Relaxed structures: amorphous La64Sr36 oxide

A learned potential made each cell by melting and quenching, and DFT then relaxed it at 0 K.

A cell of the glass, with its volume free (La28O58Sr16), relaxed in r2SCAN+rVV10:
102
Lattice="12.3929 0 0 0 12.3929 0 0 0 12.3929" pbc="T T T"
La 11.191 4.354 0.128
O 9.449 6.342 0.172
O 11.947 8.502 0.203
Sr 9.101 0.66 0.362
O 6.487 5.444 0.474
O 8.447 10.706 0.484
La 3.71 0.579 0.939
O 11.34 11.91 1.115
Sr 4.135 7.522 1.226
La 1.027 10.181 1.296
O 10.378 2.483 1.376
La 5.764 3.44 1.39
La 2.315 4.254 1.634
O 7.382 1.815 1.734
Sr 6.626 9.765 1.744
O 0.291 5.421 1.901
La 7.85 6.411 2.144
O 9.192 8.419 2.157
O 4.956 11.434 2.29
O 2.611 8.939 2.478
La 12.161 1.262 2.606
La 11.302 7.229 2.551
La 9.919 10.641 2.569
O 4.518 2.017 2.782
O 3.497 5.704 2.864
O 1.446 2.769 3.089
O 6.053 7.726 3.115
La 8.998 3.075 3.2
O 6.957 4.408 3.213
O 11.886 9.541 3.154
O 9.73 5.47 3.277
O 1.604 11.951 3.257
La 6.34 0.481 3.461
Sr 3.493 10.565 3.944
O 7.751 10.765 3.899
O 11.123 2.742 4.178
Sr 2.123 7.384 4.165
O 10.737 12.154 4.212
La 0.286 4.446 4.485
Sr 5.251 5.611 4.509
Sr 2.899 1.729 4.672
O 12.163 6.805 4.698
O 8.11 1.457 4.81
La 6.702 8.86 5.095
La 0.214 11.026 5.089
O 5.198 0.614 5.553
O 2.124 3.745 5.791
Sr 9.601 5.627 5.792
O 1.637 9.242 5.899
O 4.753 9.789 5.867
La 9.02 11.632 5.875
O 3.668 6.783 6.019
O 0.752 0.747 6.081
O 7.517 6.998 6.195
La 11.045 2.126 6.462
La 6.708 2.284 6.464
O 11.57 4.404 6.474
O 5.266 4.153 6.552
Sr 11.989 8.023 6.734
O 10.818 10.167 6.658
O 7.513 10.146 6.969
O 8.707 3.611 7.182
La 3.161 4.839 7.34
La 3.308 8.581 7.34
La 5.408 11.482 7.484
O 9.662 0.601 7.572
Sr 6.943 5.215 7.852
O 10.21 6.881 7.884
La 1.593 1.202 8.175
La 8.478 8.335 8.22
O 6.707 0.91 8.325
O 3.634 0.085 8.604
O 11.999 2.34 8.673
Sr 11.239 4.755 8.838
O 2.466 6.955 8.877
O 3.016 3.089 8.975
Sr 10.763 11.334 8.992
O 4.727 9.702 9.1
La 8.84 2.115 9.291
O 7.034 6.947 9.494
O 0.814 11.823 9.539
O 6.867 3.569 9.837
Sr 5.015 1.865 9.937
O 9.183 9.599 10.015
Sr 4.818 7.649 10.449
La 2.995 11.024 10.428
O 9.874 0.566 10.582
O 9.728 3.955 10.639
O 0.208 5.276 10.766
La 2.173 3.945 10.899
Sr 6.785 10.614 10.894
La 7.85 5.332 11.039
La 1.247 7.349 11.086
Sr 12.273 0.763 11.425
O 4.87 12.221 11.422
O 2.667 9.007 11.667
O 2.873 5.961 12.005
O 6.014 8.728 12.136
La 9.672 8.716 12.08
O 3.869 2.824 12.291
O 0.717 2.878 12.388
O 1.892 11.985 12.369

A cell of the glass, with its volume free (La28O57Sr15), relaxed in r2SCAN+rVV10:
100
Lattice="12.3305 0 0 0 12.3305 0 0 0 12.3305" pbc="T T T"
La 12.1 9.926 0.035
La 5.346 1.947 0.149
O 0.717 3.747 0.098
O 10.453 5.238 0.165
La 7.067 11 0.346
Sr 3.385 10.158 0.531
La 5.716 7.553 0.621
La 2.855 4.81 0.662
Sr 1.604 1.533 0.932
O 12.11 12.092 1.146
O 10.892 8.293 1.23
O 9.893 2.509 1.395
O 6.857 3.273 1.455
O 1.266 9.141 1.647
La 11.555 4.201 1.927
O 4.635 5.896 1.891
O 7.126 9.154 1.91
O 2.978 12.149 1.864
O 6.063 0.152 1.964
O 3.749 2.881 2.222
O 9.315 12.06 2.187
O 4.283 8.915 2.283
Sr 9.359 9.717 2.429
O 1.369 5.578 2.523
La 7.975 1.542 2.628
O 0.445 2.355 2.853
La 12.184 7.514 3.036
La 11.3 0.655 3.226
La 5.794 4.433 3.259
Sr 3.182 7.105 3.418
La 1.953 10.582 3.37
La 4.393 0.915 3.466
O 10.83 5.567 3.77
La 5.775 9.707 3.898
Sr 2.12 3.663 4.11
O 10.6 8.789 4.255
O 9.625 1.86 4.445
O 6.338 2.213 4.46
O 0.321 11.672 4.628
O 1.303 8.698 4.749
O 3.828 11.11 4.695
O 7.08 5.537 4.767
O 4.124 5.059 4.997
Sr 9.087 6.952 4.999
O 4.36 8.204 5.115
O 7.194 8.449 5.444
O 6.983 11.459 5.411
O 3.399 1.836 5.474
La 10.611 3.86 5.53
O 0.421 3.259 5.905
La 11.688 9.895 5.998
La 8.026 1.173 6.114
La 5.696 6.689 6.231
Sr 1.25 0.949 6.33
La 5.018 3.347 6.545
La 3.014 9.093 6.651
Sr 4.691 12.183 6.686
O 10.12 5.726 6.878
La 7.555 10 7.052
O 9.334 2.724 7.262
O 11.854 11.804 7.433
O 6.185 1.592 7.544
O 9.832 9.079 7.491
O 5.28 10.005 7.622
Sr 1.536 4.436 7.689
O 6.213 5.1 7.839
O 0.793 8.995 7.803
O 3.471 7.39 8.112
O 2.711 11.944 8.187
O 3.61 3.565 8.324
O 8.444 12.069 8.297
La 11.141 7.26 8.408
Sr 8.499 4.624 8.453
Sr 10.846 1.372 8.642
O 0.583 2.66 9.098
La 0.822 10.943 9.133
O 0.618 5.905 9.357
Sr 2.9 1.805 9.638
Sr 9.807 10.449 9.604
La 7.191 1.299 9.658
Sr 4.455 10.589 9.758
Sr 4.938 4.88 9.892
O 9.92 5.974 9.873
La 2.194 7.512 9.967
O 11.334 8.665 10.437
O 9.815 2.629 10.539
O 11.474 11.932 10.483
O 5.158 0.413 10.603
O 6.659 3.342 10.647
La 11.735 4.207 10.589
O 2.151 9.81 10.778
O 3.642 6.462 11.432
O 3.601 3.083 11.56
O 5.488 9.582 11.676
La 9.64 7.286 11.812
O 7.757 0.897 12.013
O 9.256 10.443 12
La 8.394 3.95 12.144
La 10.116 0.616 12.219
O 7.551 6.305 12.168

A cell of the glass, with its volume free (La28O58Sr16), relaxed in r2SCAN+rVV10:
102
Lattice="12.3975 0 0 0 12.3975 0 0 0 12.3975" pbc="T T T"
O 0.63 9.306 0.033
La 3.319 4.352 0.206
O 1.847 6.074 0.381
O 11.183 6.532 0.433
O 9.817 9.881 0.45
Sr 4.245 0.742 0.827
O 6.203 11.747 0.764
La 4.975 9.746 0.957
O 8.123 6.138 1.146
O 12.366 12.287 1.076
O 10.964 3.365 1.533
O 4.935 5.547 1.462
O 2.721 2.604 1.594
La 1.726 10.78 1.602
O 9.092 0.755 1.794
Sr 0.401 7.633 1.765
O 2.832 8.636 1.795
Sr 8.239 8.549 1.961
La 10.182 5.419 2.101
Sr 0.525 2.012 2.345
La 10.595 11.269 2.251
O 5.563 2.192 2.394
Sr 6.708 4.347 2.551
O 5.91 8.358 2.695
O 3.712 11.645 2.776
Sr 6.958 0.189 2.921
La 3.915 7.056 2.967
O 0.016 9.791 3.011
La 9.834 2.259 3.517
O 8.573 10.441 3.522
La 3.771 2.842 3.697
O 11.094 6.837 3.818
O 8.729 4.371 3.912
O 11.054 0.335 4.173
O 2.751 5.11 4.214
O 1.927 1.371 4.4
O 11.846 3.247 4.52
O 5.546 4.238 4.714
O 8.201 1.199 4.854
La 12.307 8.689 5.046
La 3.021 11.888 4.996
Sr 6.522 8.914 5.077
O 4.319 7.807 5.23
La 9.382 6.005 5.547
La 9.353 11.51 5.525
O 4.725 1.091 5.739
La 12.343 1.43 5.939
La 0.621 4.9 5.873
O 1.643 10.214 5.904
La 7.026 2.851 6.042
La 4.194 5.577 6.02
O 1.251 7.223 6.487
O 7.757 7.385 6.537
O 10.802 9.55 6.486
O 7.546 10.557 6.526
O 11.125 5.924 6.945
O 2.576 4.25 7.102
O 8.345 4.516 7.098
La 3.055 8.684 7.233
O 10.685 0.21 7.303
O 1.807 0.598 7.35
La 3.547 2.125 7.416
O 12.261 3.13 7.526
Sr 5.996 11.924 7.662
O 5.396 3.931 7.824
Sr 0.142 10.976 7.834
O 7.216 1.552 7.955
O 4.65 6.989 8.148
Sr 8.872 9.18 8.071
La 6.811 6.011 8.186
O 4.398 10.281 8.22
Sr 10.294 4.195 8.6
La 12.159 7.506 8.573
La 9.084 0.609 9.012
O 1.602 9.308 9.138
Sr 3.306 5.213 9.287
O 4.401 1.201 9.371
La 0.749 2.077 9.499
O 7.579 11.054 9.543
O 10.797 9.235 9.638
La 6.175 2.72 9.788
Sr 5.853 9.079 9.781
Sr 2.935 11.535 9.76
O 10.887 6.11 9.912
O 1.352 6.494 9.912
O 7.552 7.258 9.898
O 0.595 12.233 9.962
O 8.327 2.4 10.396
O 11.44 3.071 10.501
O 2.044 3.632 10.712
O 5.233 4.684 10.916
O 9.914 12.302 11.014
La 11.7 10.791 11.223
Sr 9.666 7.684 11.307
La 2.267 8.183 11.311
La 0.016 5.117 11.37
O 4.547 8.028 11.532
La 8.04 11.149 11.891
La 6.287 6.525 12.069
O 3.287 10.968 12.119
Sr 9.981 2.016 12.163
O 7.054 9.012 12.261

A cell of the glass, with its volume free (La28O58Sr16), relaxed in r2SCAN+rVV10:
102
Lattice="12.3463 0 0 0 12.3463 0 0 0 12.3463" pbc="T T T"
La 4.17 6.835 0.118
Sr 10.021 9.19 0.209
La 2.414 3.465 0.434
La 11.335 0.223 0.604
O 5.845 1.792 0.636
O 0.099 3.769 0.74
O 9.384 1.377 1.05
Sr 0.327 6.234 1.263
O 8.75 4.34 1.393
O 8.422 7.905 1.353
O 11.941 8.457 1.51
O 6.484 11.047 1.501
O 10.177 10.967 1.83
O 2.665 5.462 1.865
O 1.426 10.876 1.989
O 4.444 8.09 2.051
O 2.702 2.365 2.388
La 10.68 3.239 2.378
La 6.661 8.888 2.436
La 8.245 11.981 2.717
O 11.924 1.173 2.788
La 4.996 1.7 2.828
La 1.734 0.428 3.215
Sr 9.497 6.784 3.178
La 11.846 9.919 3.214
O 11.601 5.328 3.327
Sr 3.092 9.618 3.492
Sr 7.502 4.042 3.575
O 7.097 1.508 3.697
O 5.121 3.876 3.653
La 4.61 6.188 3.689
O 6.909 6.526 3.682
La 1.622 4.085 3.906
O 3.882 12.071 4.003
O 7.448 10.107 4.242
O 9.61 2.747 4.332
O 10.462 8.621 4.396
O 4.483 8.385 4.945
O 1.099 8.849 4.911
O 9.417 12.033 5.038
Sr 11.39 1.023 5.313
O 1.066 11.977 5.309
O 0 3.235 5.429
O 1.858 5.737 5.429
O 2.833 2.687 5.51
O 9.516 6.266 5.641
La 11.946 7.113 5.701
La 7.932 1.393 5.81
Sr 5.624 10.235 5.942
O 5.093 5.837 6.026
La 9.206 9.901 5.985
O 7.579 3.791 6.125
La 10.239 4.137 6.055
La 7.251 6.671 6.22
La 3.364 0.513 6.334
Sr 5.066 3.556 6.281
O 5.818 0.512 6.667
La 3.3 7.252 6.658
La 0.924 10.196 6.885
O 7.406 8.928 7.05
O 11.172 8.81 7.202
La 1.354 3.808 7.269
O 3.222 10.711 7.336
O 9.778 2.143 7.375
O 11.842 5.384 7.569
O 3.094 5.187 8.162
O 2.47 1.588 8.269
O 1.749 8.228 8.257
O 4.924 7.998 8.373
O 12.137 11.759 8.387
O 7.673 6.202 8.484
O 8.856 11.214 8.465
Sr 7.966 3.639 8.655
O 5.648 3.311 8.765
Sr 6.665 0.057 8.925
Sr 10.097 6.473 9.026
La 10.137 0.697 9.103
Sr 5.334 5.801 9.226
Sr 10.784 9.85 9.329
La 7.094 8.699 9.413
La 3.562 9.573 9.436
La 3.613 3.074 9.691
O 1.147 3.816 9.789
La 1.58 6.312 9.776
La 1.335 0.4 10.018
O 8.148 1.528 10.116
O 5.666 10.594 10.086
O 9.197 8.265 10.388
O 9.284 4.456 10.528
O 11.64 1.428 10.849
La 11.505 3.852 10.936
O 11.984 6.209 11.021
O 2.625 11.086 10.951
O 3.527 4.971 11.188
O 6.106 7.048 11.201
O 2.647 7.927 11.201
O 2.976 1.622 11.399
O 11.64 10.799 11.429
Sr 8.256 6.243 11.975
Sr 4.827 11.939 12.119
La 7.877 2.548 12.208
Sr 1.233 9.631 12.295

A cell of the glass, with its volume free (La28O58Sr16), relaxed in r2SCAN+rVV10:
102
Lattice="12.2999 0 0 0 12.2999 0 0 0 12.2999" pbc="T T T"
La 5.862 7.388 0.328
O 11.137 8.7 0.335
O 8.996 12.027 0.296
O 5.913 2.984 0.411
La 7.876 4.594 0.416
O 12.015 12.148 0.361
La 3.825 10.31 0.511
Sr 1.115 7.81 0.577
O 4.242 5.781 1.088
La 7.407 1.244 1.213
O 12.063 3.211 1.321
La 2.155 4.36 1.435
La 10.529 10.74 1.468
O 3.347 0.107 1.557
O 2.189 9.43 1.828
O 7.374 6.427 1.883
O 5.238 8.921 2.031
Sr 0.946 1.054 2.083
Sr 9.771 7.326 2.132
O 1.332 6.247 2.382
O 8.056 3.186 2.498
O 3.256 2.908 2.741
Sr 5.31 4.405 2.681
O 8.818 9.63 2.691
Sr 3.412 7.596 2.998
La 10.526 3.297 3.145
O 6.568 0.434 3.221
La 6.651 10.269 3.269
O 11.394 11.79 3.506
La 4.138 0.593 3.672
Sr 0.96 10.088 3.719
O 10.422 5.466 3.813
O 11.366 8.531 3.847
O 0.239 2.58 4.218
O 4.626 6.112 4.385
La 0.274 6.537 4.417
O 1.991 0.085 4.469
Sr 6.75 6.929 4.709
O 4.843 10.835 4.735
La 7.095 2.663 4.824
O 2.01 8.195 5.03
La 9.953 10.118 4.958
La 2.369 3.247 5.064
O 4.672 2.455 5.166
O 9.382 2.808 5.236
O 7.575 9.603 5.365
La 12.276 0.606 5.581
O 7.279 4.828 5.78
O 1.914 5.266 5.935
La 9.615 5.169 6.164
Sr 2.837 10.534 6.166
O 0.292 10.607 6.212
La 3.605 6.85 6.526
O 10.101 12.109 6.511
O 11.631 6.326 6.554
La 6.3 11.353 6.636
O 6.958 1.297 6.742
O 5.96 7.218 6.989
O 10.17 9.087 7.003
O 1.771 2.233 7.141
La 0.164 8.494 7.159
La 9.151 1.747 7.45
Sr 4.354 1.846 7.549
O 4.247 11.8 7.566
O 10.513 3.71 7.668
Sr 0.451 4.501 7.835
Sr 7.935 8.516 7.829
O 2.678 8.665 7.844
La 6.447 5.361 8.241
O 8.647 6.226 8.455
La 10.517 10.912 8.552
O 7.823 3.472 8.661
O 6.586 10.397 8.669
O 3.849 5.703 8.776
O 12.139 9.066 9.444
Sr 4.18 10.15 9.418
O 8.96 0.342 9.517
Sr 1.518 1.557 9.582
O 12.005 12.29 9.622
La 9.619 4.48 9.682
O 11.933 5.989 9.726
Sr 1.964 7.298 9.743
O 4.585 2.641 9.82
O 9.131 9.429 9.901
O 11.781 2.951 10.131
Sr 6.908 1.997 10.235
La 10.508 7.744 10.56
La 7.485 10.817 10.797
O 2.953 11.986 10.794
La 4.097 4.678 10.869
O 6.399 5.571 10.96
Sr 0.877 10.717 11.027
La 10.579 1.114 11.221
O 2.651 8.972 11.274
O 8.855 2.813 11.534
O 5.738 9.384 11.454
La 12.231 4.529 11.618
O 1.929 5.77 11.62
O 2.291 2.999 11.735
O 6.099 0.172 11.839
La 4.017 1.393 11.995
O 9.927 5.735 11.995

A cell of the glass, with its volume free (La28O57Sr15), relaxed in r2SCAN+rVV10:
100
Lattice="12.2553 0 0 0 12.2553 0 0 0 12.2553" pbc="T T T"
O 2.058 1.784 0.282
O 10.62 3.99 0.253
Sr 9.485 7.696 0.324
O 1.294 4.753 0.407
La 6.922 10.771 0.363
O 11.359 0.973 0.462
O 12.007 7.591 0.513
O 4.074 5.838 0.695
O 9.334 10.011 0.795
O 0.578 10.716 0.922
O 4.33 11.391 0.913
Sr 6.315 4.401 0.976
Sr 9.243 2.105 1.083
O 2.612 8.655 1.387
O 5.857 8.753 1.5
O 4.931 2.542 1.643
La 2.902 3.559 1.681
O 7.857 0.12 1.766
Sr 11.705 5.492 1.82
La 0.98 0.477 2.001
La 0.403 8.875 2.394
O 9.43 6.791 2.627
La 4.121 10.146 2.689
La 3.537 6.797 2.817
O 6.905 5.259 3.03
La 7.144 7.619 3.107
La 9.32 11.141 3.108
O 1.289 6.915 3.228
Sr 6.312 1.2 3.304
O 1.496 2.327 3.425
O 9.313 2.732 3.406
O 11.39 0.171 3.46
O 3.62 4.638 3.78
O 1.874 10.853 3.761
O 11.498 4.649 3.994
La 9.177 4.935 4.063
O 8.011 9.438 4.241
O 11.047 9.461 4.295
O 5.082 11.481 4.332
La 11.353 2.402 4.466
O 5.089 7.551 4.457
O 8.176 12.185 4.782
La 5.759 4.797 4.982
O 6.372 2.652 5.248
La 0.01 11.128 5.218
La 2.749 3.007 5.352
Sr 0.58 6.098 5.387
O 7.705 6.225 5.639
La 9.499 8.319 5.806
La 6.769 10.792 5.856
Sr 3.264 11.348 5.955
O 10.03 3.505 6.237
Sr 8.423 1.732 6.257
O 11.508 0.837 6.506
O 1.202 4.066 6.58
O 10.787 6.607 6.637
O 4.267 4.258 6.764
O 3.18 1.274 6.906
La 5.244 7.602 6.966
O 2.768 7.149 7.056
O 7.422 8.888 7.249
O 1.266 10.598 7.173
O 4.409 9.695 7.365
Sr 5.461 2.133 7.477
Sr 8.833 5.085 7.5
O 6.859 0.041 7.702
O 10.449 9.355 7.717
La 11.775 3.103 7.924
O 7.543 3.231 8.374
La 2.85 5.188 8.413
La 2.288 8.916 8.509
La 11.632 11.483 8.472
La 11.37 7.066 8.856
La 2.434 1.468 9.147
O 10.694 4.782 9.113
O 4.996 6.395 9.095
La 8.555 9.414 9.227
Sr 5.406 10.938 9.293
O 12.148 1.287 9.521
O 1.401 3.619 9.459
O 1.327 6.888 9.581
O 4.341 2.685 9.682
Sr 8.044 1.22 9.838
Sr 6.073 4.293 9.933
O 9.636 11.449 9.868
O 9.567 7.502 10.123
O 3.4 11.924 10.15
O 0.501 10.279 10.179
O 3.352 8.691 10.65
O 6.696 9.312 10.685
Sr 9.124 4.826 10.947
O 6.488 12.227 10.995
La 5.414 7.523 11.407
La 0.185 2.925 11.491
O 7.627 3.027 11.575
O 7.168 6.114 11.724
La 2.462 10.504 11.714
Sr 4.652 1.249 11.847
La 11.011 11.156 11.797
La 1.818 6.876 11.869
